Relaxed structures from a DFT study of these cases:
- (ethylcyclopentadienyl)(pyrrolyl)ruthenium adsorbed on a full inhibitor layer of acetic acid (bound by AcOH + OH* → C2H3O2* + H2O; 0.7 per nm²) on methylated amorphous SiO2 (a model of SiOCH), with 2.8 Si-CH3 and 1.4 OH per nm²
- the reaction [C2H3O2]* + Ru(EtCp)(NC4H4) → EtCp* + [C2H3O2]Ru(NC4H4) (Ru(EtCp)(NC4H4) = (ethylcyclopentadienyl)(pyrrolyl)ruthenium) at a full inhibitor layer of acetic acid (bound by AcOH + OH* → C2H3O2* + H2O; 0.7 per nm²) on methylated amorphous SiO2 (a model of SiOCH), with 2.8 Si-CH3 and 1.4 OH per nm²
- the reaction O-H* + Ru(EtCp)(NC4H4) → O-Ru(EtCp)* + pyrrole (Ru(EtCp)(NC4H4) = (ethylcyclopentadienyl)(pyrrolyl)ruthenium) at a full inhibitor layer of acetic acid (bound by AcOH + OH* → C2H3O2* + H2O; 0.7 per nm²) on methylated amorphous SiO2 (a model of SiOCH), with 2.8 Si-CH3 and 1.4 OH per nm²

They can include metastable forms and reference structures, such as a clean host or a free molecule. Learned potentials proposed many of the starting structures, and made any amorphous part.

A slab (C17H35NO57RuSi29), relaxed in r2SCAN+rVV10 with the first 34 atoms held:
140
Lattice="12.0481 0 0 -0.1842 12.0409 0 0 0 30" pbc="T T F"
H 6.495 8.504 6
H 1.397 2.37 6.221
H 5.891 4.253 6.189
H 11.44 11.547 6.235
O 0.269 11.591 6.618
O 0.771 2.226 6.933
O 8.161 3.645 7.092
H 10.633 4.226 7.212
Si 6.606 3.958 7.436
Si 6.571 8.685 7.449
Si 0.771 0.764 7.654
O 7.192 10.182 7.744
H 2.94 4.14 7.884
Si 9.444 3.98 8.027
O 5.941 2.668 8.148
O 7.549 7.546 8.092
O 5.076 8.57 8.086
O 2.237 0.405 8.21
O 6.488 5.182 8.481
O 9.145 0.083 8.704
O 11.695 0.874 8.784
O 9.067 5.368 8.81
O 3.884 10.753 8.875
O 9.703 2.679 8.951
Si 7.654 6.183 8.968
Si 7.948 10.878 9.001
Si 3.326 0.06 9.346
Si 10.2 1.178 9.301
Si 4.285 9.267 9.312
O 8.806 9.659 9.647
O 2.968 8.441 9.835
O 6.863 11.426 10.101
O 5.329 9.28 10.562
O 2.308 11.819 10.685
Si 2.995 4.296 9.336
O 3.019 5.893 9.469
O 4.479 1.158 9.662
Si 5.364 2.516 9.67
O 4.359 3.729 9.992
O 1.767 3.635 10.175
O 7.306 6.469 10.516
Si 2.852 7.024 10.578
O 6.529 2.651 10.811
O 10.301 1.057 10.903
Si 9.209 9.49 11.209
O 1.408 6.791 11.285
O 10.698 10.016 11.437
O 11.72 3.173 11.623
O 4.13 7.038 11.592
Si 1.279 3.308 11.69
O 9.019 7.978 11.729
Si 7.097 11.476 11.711
O 9.052 3.147 11.851
Si 7.679 7.094 11.948
Si 4.973 8.404 11.917
Si 10.437 2.25 11.997
Si 7.588 2.435 12.03
Si 2.003 0.321 12.121
O 7.902 0.861 12.068
O 8.188 10.366 12.094
O 2.026 1.955 12.223
O 0.294 11.907 12.25
O 6.41 7.96 12.521
O 1.632 4.58 12.679
Si 1.127 6.134 12.743
Si 11.468 10.642 12.71
O 5.859 11.262 12.735
O 3.989 9.258 12.872
O 8.009 5.955 13.026
O 0.431 9.432 13.123
O 11.651 6.197 13.317
O 2.713 11.627 13.261
O 10.614 1.736 13.486
O 7.097 2.788 13.54
O 1.904 7.167 13.751
H 9.322 3.848 13.918
Si 3.362 10.303 13.941
O 10.457 11.176 13.85
Si 1.154 8.541 14.256
Si 5.961 11.269 14.394
Si 8.492 5.806 14.57
H 8.244 10.343 14.624
Si 10.408 0.57 14.706
O 9.191 4.341 14.738
H 6.992 9.113 14.685
O 6.231 0.747 14.92
O 8.783 0.994 14.85
Si 7.419 1.86 14.882
Si 11.267 6.624 14.876
O 9.67 6.888 14.941
O 2.294 9.5 14.877
O 4.522 10.754 14.949
O 0.204 0.897 15.014
C 7.253 10.12 15.013
O -0.019 8.042 15.258
H 6.187 5.586 15.382
H 1.93 2.93 15.57
C 7.08 6.121 15.708
H 6.852 7.188 15.702
C 0.204 1.794 15.904
H 0.956 5.294 15.898
H 11.462 4.42 15.974
C 11.929 5.397 16.069
H 7.277 10.133 16.106
H 9.791 10.689 16.108
H 0.897 11.32 16.141
O 11.108 2.206 16.299
H 6.392 3.555 16.324
C 1.502 2.338 16.385
C 7.193 2.826 16.442
C 10.114 11.67 16.497
H 2.199 1.52 16.574
H 8.103 3.344 16.738
H 7.305 5.834 16.737
H 0.313 9.821 16.761
H 11.813 5.755 17.094
C 0.529 10.857 17.055
H 8.283 0.446 17.165
H 6.894 2.139 17.236
H 1.366 2.964 17.263
C 11.259 11.423 17.437
C 9.28 0.165 17.46
H 2.541 10.492 17.713
H 10.144 4.446 17.877
C 1.606 10.865 18.131
Ru 10.645 1.687 18.375
H 1.781 11.877 18.508
C 10.362 3.773 18.691
C 10.829 11.514 18.765
C 9.45 11.905 18.79
H 1.344 10.23 18.98
N 11.687 3.502 19.054
H 8.366 3.115 19.455
C 9.442 3.073 19.512
H 11.427 11.265 19.629
H 8.804 11.901 19.657
C 11.604 2.606 20.083
C 10.245 2.305 20.411
H 0.45 2.216 20.546
H 9.903 1.646 21.194

A slab (C11H28O55Si29), relaxed in r2SCAN+rVV10 with the first 34 atoms held:
123
Lattice="12.0481 0 0 -0.1842 12.0409 0 0 0 30" pbc="T T F"
H 6.495 8.504 6
H 1.397 2.37 6.221
H 5.891 4.253 6.189
H 11.44 11.547 6.235
O 0.269 11.591 6.618
O 0.771 2.226 6.933
O 8.161 3.645 7.092
H 10.633 4.226 7.212
Si 6.606 3.958 7.436
Si 6.571 8.685 7.449
Si 0.771 0.764 7.654
O 7.192 10.182 7.744
H 2.94 4.14 7.884
Si 9.444 3.98 8.027
O 5.941 2.668 8.148
O 7.549 7.546 8.092
O 5.076 8.57 8.086
O 2.237 0.405 8.21
O 6.488 5.182 8.481
O 9.145 0.083 8.704
O 11.695 0.874 8.784
O 9.067 5.368 8.81
O 3.884 10.753 8.875
O 9.703 2.679 8.951
Si 7.654 6.183 8.968
Si 7.948 10.878 9.001
Si 3.326 0.06 9.346
Si 10.2 1.178 9.301
Si 4.285 9.267 9.312
O 8.806 9.659 9.647
O 2.968 8.441 9.835
O 6.863 11.426 10.101
O 5.329 9.28 10.562
O 2.308 11.819 10.685
Si 3.011 4.3 9.332
O 3.014 5.895 9.465
O 4.475 1.162 9.665
Si 5.367 2.516 9.668
O 4.376 3.74 9.992
O 1.791 3.617 10.16
O 7.307 6.472 10.514
Si 2.853 7.023 10.58
O 6.551 2.644 10.792
O 10.328 1.088 10.911
Si 9.207 9.487 11.21
O 1.415 6.789 11.296
O 10.686 10.044 11.455
O 11.738 3.234 11.588
O 4.143 7.028 11.578
Si 1.308 3.32 11.68
O 9.025 7.974 11.723
Si 7.091 11.465 11.714
O 9.056 3.138 11.915
Si 7.679 7.097 11.949
Si 4.973 8.398 11.916
Si 10.479 2.305 11.973
Si 7.576 2.418 12.032
Si 2.02 0.3 12.13
O 7.918 0.851 12.053
O 8.184 10.358 12.097
O 2.003 1.937 12.207
O 0.323 11.857 12.339
O 6.414 7.971 12.517
O 1.686 4.579 12.662
O 5.863 11.255 12.743
Si 1.155 6.127 12.761
Si 11.437 10.621 12.762
O 3.975 9.234 12.869
O 7.995 5.958 13.023
O 0.29 9.372 13.249
O 2.764 11.614 13.239
O 11.69 6.142 13.353
O 10.78 1.795 13.476
O 7.028 2.773 13.516
H 9.21 3.897 13.76
O 1.921 7.18 13.753
Si 3.357 10.275 13.949
O 10.395 11.233 13.86
Si 1.124 8.499 14.331
Si 5.952 11.252 14.409
Si 10.275 0.668 14.541
H 1.238 1.433 14.526
O 9.14 4.286 14.642
Si 8.482 5.782 14.57
H 7.061 9.135 14.713
H 8.272 10.404 14.738
O 8.709 1.005 14.766
O 6.17 0.741 14.912
Si 7.326 1.877 14.883
Si 11.277 6.521 14.924
O 9.684 6.833 14.932
O 2.251 9.518 14.874
O 4.527 10.7 14.951
C 7.267 10.149 15.061
H 3.561 1.873 15.251
H 6.2 5.509 15.413
O 0.026 7.905 15.358
H 1.812 0.163 15.578
C 1.526 1.222 15.562
C 7.078 6.081 15.715
H 6.813 7.14 15.689
H 2.485 3.143 15.849
H 11.413 4.225 15.794
C 2.728 2.08 15.924
H 0.852 5.139 16.094
C 11.809 5.199 16.076
C 11.106 0.629 16.228
H 7.228 10.149 16.153
H 11.132 11.595 16.349
C 0.33 1.406 16.427
C 7.173 2.792 16.464
H 6.293 3.436 16.452
H 8.052 3.382 16.705
H 7.325 5.827 16.747
H 3.063 1.879 16.944
H 11.478 5.418 17.094
C 10.226 1.106 17.341
H 7.02 2.051 17.252
H 9.226 0.737 17.518
C 0.169 2.217 17.497
H 0.913 2.899 17.885
C 10.89 2.036 18.056
H 10.508 2.559 18.923

A molecule (C6H7NO2Ru), relaxed in r2SCAN+rVV10:
17
C6H7NO2Ru
C -1.588 -1.516 -2.725
C -0.84 -0.856 -1.62
O 0.011 0.057 -1.849
O -1.063 -1.181 -0.402
H -2.558 -1.024 -2.82
H -1.77 -2.562 -2.486
H -1.052 -1.411 -3.665
Ru 0.402 0.164 0.249
N 1.935 1.532 0.811
C 0.672 2.012 1.107
C -0.013 1.154 2.048
C 0.879 0.087 2.325
C 2.033 0.338 1.511
H 0.32 2.937 0.676
H -1.008 1.296 2.441
H 0.714 -0.761 2.969
H 2.925 -0.265 1.43
